Relaxed structures: Sb3Si on amorphous ZrO2

The learned potential PET-MAD made the oxide and the electrode by melting and quenching. DFT then relaxed the atoms toward forces of 0.1 eV/Å.

A periodic stack of oxide and electrode (O84Sb36Si12Zr42), relaxed in r2SCAN:
174
Lattice="10.5 0 0 0 10.5 0 0 0 28.2819" pbc="T T T"
Zr 6.511 8.152 0.056
Zr 4.026 10.249 0.232
Zr 7.838 1.571 0.322
Zr 3.603 3.138 0.697
O 6.928 10.214 0.778
O 7.488 3.582 0.987
O 1.772 2.362 1.095
O 5.906 6.34 1.108
O 9.742 2.188 1.229
O 10.274 4.676 1.157
Zr 9.678 6.605 1.178
O 2.2 10.154 1.247
O 4.788 8.633 1.264
O 2.422 7.189 1.503
O 8.085 8.02 1.496
O 4.6 1.327 1.61
O 10.322 10.172 1.831
O 3.822 4.582 2.076
Zr 4.21 6.787 2.22
Zr 8.291 9.777 2.39
O 7.684 1.376 2.523
Zr 0.851 1.44 2.575
Zr 8.832 3.667 2.552
Zr 1.649 8.691 2.594
O 0.024 7.551 2.847
O 8.704 5.735 2.892
Zr 5.699 0.998 3.369
O 2.553 2.352 3.626
O 6.621 9.635 3.61
O 10.357 2.786 3.69
O 3.318 8.212 3.69
O 5.601 2.91 4.005
O 4.976 5.932 4.033
O 1.326 10.386 4.003
Zr 3.782 4.001 4.124
O 9.117 9.292 4.325
Zr 9.318 6.948 4.432
O 8.17 3.659 4.52
O 2.29 5.229 4.558
O 4.18 0.269 4.676
O 7.533 7.288 5.338
Zr 2.595 1.404 5.43
O 10.128 5.444 5.415
O 6.773 0.985 5.45
O 0.636 7.841 5.579
Zr 3.653 8.936 5.551
Zr 7.342 9.538 5.595
Zr 9.992 3.349 5.736
Zr 6.814 3.015 5.812
Zr 5.637 6.51 5.789
Zr 0.161 9.873 5.798
O 3.628 2.966 5.934
O 0.519 1.495 5.986
Zr 1.581 6.069 6.131
O 3.579 6.971 6.241
O 5.553 8.687 6.24
O 5.962 4.738 6.486
O 2.277 10.024 6.489
O 8.947 9.772 6.79
O 8.502 2.99 6.929
O 1.012 4.182 7.012
Sb 1.845 3.585 8.783
Sb 9.248 1.159 8.991
Sb 2.042 6.503 9.147
Sb 6.108 1.594 9.264
Sb 0.75 9.566 9.435
Sb 9.758 7.114 9.464
Sb 6.104 4.402 9.822
Sb 5.842 7.911 10.144
Si 10.262 3.164 10.284
Si 3.254 8.66 10.368
Sb 3.637 0.843 10.528
Si 7.865 0.78 11.101
Si 8.439 4.47 11.104
Si 6.783 9.473 12.038
Si 4.813 4.42 12.131
Sb 0.185 9.962 12.238
Sb 2.302 5.17 12.312
Sb 9.562 6.494 12.272
Sb 1.231 2.323 12.375
Sb 8.009 2.631 12.883
Sb 5.428 6.839 12.86
Sb 2.378 8.289 12.85
Sb 4.665 0.121 13.141
Si 7.743 7.893 13.556
Sb 5.471 2.789 14.056
Sb 10.145 3.094 14.678
Sb 2.832 5.54 15.163
Sb 0.046 0.309 15.431
Sb 7.784 10.075 15.628
Sb 0.785 7.519 15.846
Sb 7.396 5.053 15.95
Sb 2.699 2.827 16.094
Sb 5.339 6.797 16.973
Sb 4.034 10.1 17.536
Si 7.715 1.259 17.713
Si 6.779 3.348 17.801
Sb 9.389 6.226 17.762
Si 8.362 8.617 17.768
Si 10.024 1.119 17.869
Si 4.477 3.177 17.995
Sb 1.99 8.239 18.412
Sb 1.156 2.986 18.54
Sb 3.591 5.423 18.798
Sb 6.585 9.936 19.252
Sb 10.12 9.596 19.421
Sb 3.397 1.48 19.632
Sb 7.646 4.509 19.923
Sb 5.843 6.675 19.9
O 2.307 6.123 21.392
O 0.733 3.224 21.52
O 3.626 9.225 21.733
O 8.271 1.966 21.773
O 4.928 3.357 21.764
O 9.704 6.303 21.814
O 7.67 8.472 22.022
Zr 0.726 5.124 22.166
Zr 7.79 10.392 22.26
Zr 3.419 7.356 22.449
O 9.923 0.044 22.455
O 5.97 0.766 22.568
Zr 6.716 3.156 22.558
Zr 10.036 2.226 22.781
Zr 4.099 0.125 23.07
Zr 8.324 6.893 23.1
O 2.92 1.786 23.275
Zr 3.654 3.713 23.267
O 4.514 5.816 23.286
O 7.262 5.031 23.361
O 9.964 4.12 23.56
O 1.888 7.915 23.644
O 1.982 4.873 23.824
Zr 0.459 9.554 23.861
O 9.653 8.087 24.127
O 4.46 8.76 24.213
O 8.285 2.386 24.347
O 5.429 3.424 24.258
O 6.647 7.547 24.355
O 7.813 10.29 24.407
O 0.265 1.298 24.535
O 2.343 10.133 24.52
Zr 5.812 5.841 24.914
O 4.755 0.735 25.063
O 8.719 6.132 25.16
Zr 8.879 4.14 25.309
Zr 6.212 9.341 25.311
O 3.224 3.263 25.414
Zr 2.456 1.341 25.616
Zr 2.868 8.249 25.579
O 3.75 6.395 25.718
Zr 8.996 0.904 25.768
Zr 2.094 5.15 25.897
O 10.379 9.632 25.906
Zr 5.396 2.463 26.082
O 6.883 4.268 26.07
O 1.223 7.053 26.052
Zr 9.519 7.621 26.249
O 0.205 4.455 26.279
O 7.745 8.675 26.64
O 6.911 1.295 26.721
O 6.027 6.627 26.861
O 1.011 1.443 27.049
O 9.052 2.725 26.954
O 5.121 9.23 27.033
O 2.489 9.625 27.086
O 3.818 1.527 27.34
O 9.175 0.295 27.757
O 5.14 3.696 27.775
O 2.306 4.218 27.751
O 8.511 6.183 27.833
Zr 0.381 3.279 28.024
Zr 6.703 5.059 28.017
Zr 0.566 10.04 28.004
O 10.444 8.087 28.175

A periodic stack of oxide and electrode (O84Sb36Si12Zr42), relaxed in r2SCAN:
174
Lattice="10.5 0 0 0 10.5 0 0 0 27.96" pbc="T T T"
O 8.462 4.648 0.019
Zr 6.401 6.223 0.019
Zr 3.545 8.556 0.072
Zr 1.547 5.648 0.191
O 0.372 0.87 0.345
Zr 7.529 2.728 0.355
Zr 1.768 2.382 0.64
O 4.64 6.807 0.745
O 5.696 1.812 0.798
O 8.2 0.841 0.896
O 6.154 4.399 1.058
O 2.157 7.359 1.22
O 6.449 9.189 1.266
O 7.845 6.815 1.395
O 2.116 4.24 1.634
O 0.018 6.113 1.58
O 9.245 9.144 1.725
Zr 4.482 3.555 1.783
O 3.207 1.415 1.851
Zr 5.081 0.256 2.134
Zr 9.751 0.722 2.183
O 8.592 3.075 2.194
Zr 8.818 5.163 2.185
O 3.89 9.034 2.159
O 0.775 2.089 2.548
Zr 0.499 7.92 2.548
Zr 3.973 7.099 2.892
Zr 7.493 8.359 2.86
O 0.883 9.913 2.969
O 3.953 5.035 3.139
O 5.274 2.384 3.193
O 6.008 7.016 3.173
O 6.657 10.296 3.408
Zr 2.146 0.958 3.647
O 9.388 7.425 3.712
O 10.204 4.435 3.786
Zr 1.742 4.532 3.843
O 1.927 6.9 3.758
O 7.562 4.88 3.899
O 8.967 1.077 3.999
O 3.97 0.183 4.206
O 2.769 2.858 4.268
Zr 8.643 3.079 4.446
O 7.358 8.415 4.94
O 4.263 7.341 4.972
Zr 4.848 2.961 5.107
Zr 6.39 6.2 5.053
Zr 7.305 0.147 5.26
O 6.899 2.212 5.321
O 1.647 0.532 5.634
O 2.141 5.092 5.702
O 5.305 4.739 5.777
Zr 9.146 7.798 5.831
Zr 2.465 7.002 5.875
O 9.804 2.587 6.049
O 0.609 7.72 6
O 9.113 9.974 6.158
Zr 3.887 10.415 6.211
O 8.004 6.252 6.251
O 5.806 10.134 6.413
O 4.106 1.854 6.555
Zr 10.486 0.894 6.653
O 2.939 8.794 7.101
Sb 1.378 8.889 8.497
Sb 6.741 4.531 8.637
Sb 8.518 8.316 8.875
Sb 5.77 7.34 8.954
Sb 8.295 0.75 9.132
Sb 1.41 1.973 9.098
Sb 4.186 2.949 9.191
Sb 2.014 6.002 9.157
Sb 9.683 4.667 9.3
Sb 5.399 0.344 9.406
Sb 2.682 9.781 10.857
Sb 9.564 7.109 11.228
Si 6.574 4.454 11.254
Si 5.786 6.72 11.526
Si 8.754 3.596 11.59
Si 8.91 1.166 11.671
Sb 3.039 6.87 11.754
Sb 0.984 1.434 11.885
Sb 4.546 3.098 12.186
Sb 5.274 0.317 12.407
Si 7.485 7.883 12.731
Si 7.736 10.188 13.231
Si 9.61 4.805 13.382
Sb 1.67 4.907 13.731
Sb 0.058 8.557 14.321
Si 8.69 6.734 14.422
Sb 5.38 3.574 15.007
Sb 3.519 10.282 15.085
Sb 8.642 3.31 15.237
Sb 4.256 7.319 15.181
Si 1.669 6.848 15.46
Si 8.574 10.006 15.549
Sb 2.617 2.93 15.662
Sb 5.952 0.924 15.932
Sb 10.392 1.213 16.334
Si 8.622 5.569 16.532
Sb 0.557 5.87 17.662
Sb 4.514 6.519 17.929
Sb 7.848 8.829 17.968
Sb 2.005 9.763 18.069
Sb 3.181 3.461 18.485
Sb 7.023 5.353 18.552
Sb 5.511 1.632 18.684
Sb 9.719 2.47 18.824
Sb 4.732 9.118 19.104
Si 7.983 0.601 19.243
Sb 10.393 8.177 19.245
Sb 1.728 1.422 19.908
O 7.731 0.244 20.841
O 7.329 3.148 21.149
O 5.168 6.563 21.262
O 2.688 4.839 21.375
O 1.082 7.158 21.848
Zr 6.362 1.567 21.872
Zr 4.537 4.81 21.936
O 7.422 8.272 21.941
O 4.648 2.715 22.032
O 0.018 3.291 22.089
Zr 5.218 8.362 22.095
O 0.092 10.263 22.158
Zr 0.98 5.214 22.305
O 9.291 5.577 22.319
O 5.024 10.483 22.324
Zr 8.527 3.684 22.587
Zr 8.654 9.821 22.579
Zr 1.369 8.761 22.92
O 8.673 1.546 22.993
O 6.753 4.986 23.075
O 3.413 8.085 23.075
Zr 7.867 6.726 23.25
Zr 0.547 1.615 23.292
O 2.195 0.175 23.51
Zr 3.883 1.343 23.628
O 2.283 2.68 23.585
O 9.551 8.22 23.596
O 6.269 2.037 23.84
O 4.296 5.212 23.907
O 5.986 7.71 23.966
O 1.687 5.406 24.137
O 7.43 10.057 24.149
O 8.117 3.588 24.684
O 0.23 3.282 24.85
Zr 3.296 6.81 24.794
O 1.44 7.976 24.79
O 10.127 0.615 24.882
Zr 5.93 4.039 24.856
Zr 7.961 1.448 25.126
O 8.728 6.154 25.054
O 4.621 0.254 25.219
O 4.141 2.893 25.193
Zr 2.172 3.714 25.443
Zr 5.944 9.147 25.442
Zr 10.084 7.588 25.56
O 4.247 8.038 26.106
Zr 9.476 4.3 26.179
O 6.075 5.402 26.202
O 6.403 2.645 26.413
Zr 0.799 0.114 26.538
O 7.022 0.142 26.535
O 2.23 1.57 26.511
O 2.776 5.6 26.451
O 9.631 9.14 26.71
O 8.92 2.357 26.783
O 0.084 6.118 26.79
O 6.972 8.007 26.83
Zr 4.649 1.593 26.898
O 1.846 9.101 27.164
O 0.896 3.791 27.281
O 3.632 3.15 27.852
Zr 7.968 9.491 27.938
O 4.41 10.335 27.93

A periodic stack of oxide and electrode (O84Sb36Si12Zr42), relaxed in r2SCAN:
174
Lattice="10.5 0 0 0 10.5 0 0 0 27.7527" pbc="T T T"
O 4.33 2.457 0.073
Zr 8.748 8.919 0.336
Zr 6.867 5.66 0.371
Zr 3.429 7.322 0.454
O 4.665 8.967 0.539
O 2.405 0.405 0.64
Zr 9.706 3.945 0.656
O 8.292 2.246 0.75
O 0.957 2.628 0.916
Zr 6.216 2.272 1.101
O 0.646 5.182 1.126
O 1.693 8.179 1.058
O 5.015 6.261 1.169
O 7.243 7.663 1.156
O 10.29 10.364 1.151
O 5.149 0.696 1.737
O 9.717 7.787 1.721
O 6.16 4.213 1.783
O 7.752 10.071 1.846
O 3.103 3.944 1.904
O 8.359 5.285 1.902
Zr 5.856 9.334 2.227
Zr 1.713 9.842 2.251
Zr 0.871 6.644 2.431
Zr 9.118 1.085 2.515
O 3.037 6.796 2.611
O 9.63 3.148 2.743
Zr 4.409 5.138 2.811
Zr 1.485 2.988 3.023
O 7.183 1.985 3.087
Zr 8.222 7.17 3.068
O 3.564 9.507 3.195
O 0.674 0.872 3.287
Zr 7.638 3.991 3.429
O 6.146 7.805 3.557
O 3.076 1.961 3.68
O 1.585 4.906 3.762
O 1.196 8.459 3.822
O 10.004 6.452 3.892
O 5.48 3.881 4.034
O 6.06 10.354 4.203
O 8.956 0.735 4.514
O 7.514 5.723 4.457
Zr 3.158 7.667 4.598
Zr 3.966 0.522 4.708
O 8.461 8.394 4.683
O 4.159 5.894 4.779
O 0.681 2.878 5.076
Zr 7.127 1.365 5.168
Zr 0.448 0.817 5.434
O 7.816 3.305 5.389
Zr 6.495 8.532 5.505
Zr 10.316 7.787 5.556
O 4.449 8.82 5.623
Zr 1.084 4.778 5.704
O 2.34 0.305 5.767
O 5.142 1.869 5.797
O 1.691 6.871 5.8
Zr 4.617 3.953 5.859
O 10.418 9.596 6.236
O 9.795 5.638 6.371
O 2.766 4.157 6.531
Zr 7.733 5.294 6.478
O 7.036 10.251 6.701
O 7.054 7.135 6.776
O 5.963 4.54 7.089
Sb 9.32 2.006 7.894
Si 7.35 0.31 8.233
Sb 3.677 7.843 8.449
Sb 10.048 7.446 8.75
Sb 5.112 1.401 9.18
Sb 1.712 4.126 9.243
Sb 9.033 4.676 9.44
Sb 0.708 0.621 9.565
Si 3.235 10.059 9.609
Sb 4.776 4.219 9.789
Si 1.78 6.659 9.808
Sb 6.027 7.27 10.149
Si 7.434 9.542 10.243
Si 9.705 9.181 10.58
Si 6.361 0.771 11.405
Sb 8.095 2.68 11.522
Sb 1.657 2.476 11.655
Sb 8.305 6.47 12.237
Sb 3.22 9.97 12.221
Sb 1.509 6.457 12.372
Sb 4.438 3.884 12.667
Sb 4.425 7.218 12.651
Sb 0.362 9.136 12.903
Si 6.967 4.424 13.049
Si 4.945 1.151 13.208
Sb 10.022 1.86 13.462
Sb 8.489 8.279 14.588
Sb 9.895 4.506 15.121
Si 7.238 4.152 15.32
Sb 2.274 7.674 15.625
Sb 5.516 10.408 15.569
Sb 2.418 2.237 15.681
Sb 6.327 6.747 15.877
Sb 7.778 1.587 15.966
Si 10.263 6.998 16.047
Sb 4.504 4.281 16.079
Sb 0.669 10.07 16.446
Si 4.03 1.072 17.369
Sb 0.365 3.27 17.514
Sb 3.459 7.256 18.221
Si 9.575 6.835 18.328
Sb 6.949 6.399 18.635
Sb 7.622 2.158 18.741
Sb 4.957 3.115 18.698
Sb 2.449 9.923 18.707
Sb 6.752 9.533 18.795
Sb 9.587 9.41 18.892
Sb 1.257 5.579 19.069
O 7.539 5.254 21.137
O 4.005 9.193 21.057
O 2.497 2.262 21.181
O 1.633 7.543 21.242
O 10.112 9.759 21.377
O 3.638 5.512 21.537
Zr 3.089 0.422 21.638
Zr 2.135 4.114 21.69
O 0.184 4.418 21.687
O 5.563 7.339 21.66
O 7.427 0.166 22.061
Zr 5.803 5.367 22.113
Zr 3.436 7.464 22.128
Zr 5.91 9.295 22.111
O 8.351 2.624 22.276
O 5.387 3.394 22.259
O 4.888 0.655 22.503
Zr 8.881 4.648 22.452
Zr 0.302 8.203 22.535
Zr 9.421 0.699 22.61
Zr 6.524 1.94 22.916
O 2.013 9.925 22.95
O 9.614 6.693 23.337
O 0.36 1.855 23.426
O 4.379 8.68 23.612
O 2.131 4.294 23.714
O 7.058 5.189 23.725
O 1.957 7.451 23.89
O 6.914 8.629 23.912
O 9.974 9.567 23.864
O 4.58 6.038 24.045
O 8.121 0.896 24.431
O 9.352 4.193 24.463
O 6.393 2.636 24.808
Zr 0.653 3.245 24.75
Zr 2.636 9.278 24.806
Zr 8.409 9.44 25.093
Zr 5.776 4.538 25.234
Zr 2.816 5.808 25.179
Zr 9.584 6.061 25.39
Zr 5.525 8.148 25.378
O 0.843 5.301 25.724
O 4.33 10.057 25.716
O 3.887 4.155 25.785
O 1.354 10.121 26.009
O 3.466 7.676 26.054
Zr 7.832 1.983 26.225
O 1.859 2.369 26.205
O 9.403 7.958 26.246
O 6.097 6.339 26.307
O 9.858 2.678 26.53
O 6.98 8.946 26.516
O 9.055 0.147 26.73
O 6.715 3.801 27.023
O 8.78 5.356 27.121
Zr 0.566 0.957 27.229
O 6.347 1.039 27.17
O 2.78 5.641 27.343
Zr 4.284 0.404 27.536
Zr 2.75 3.612 27.626
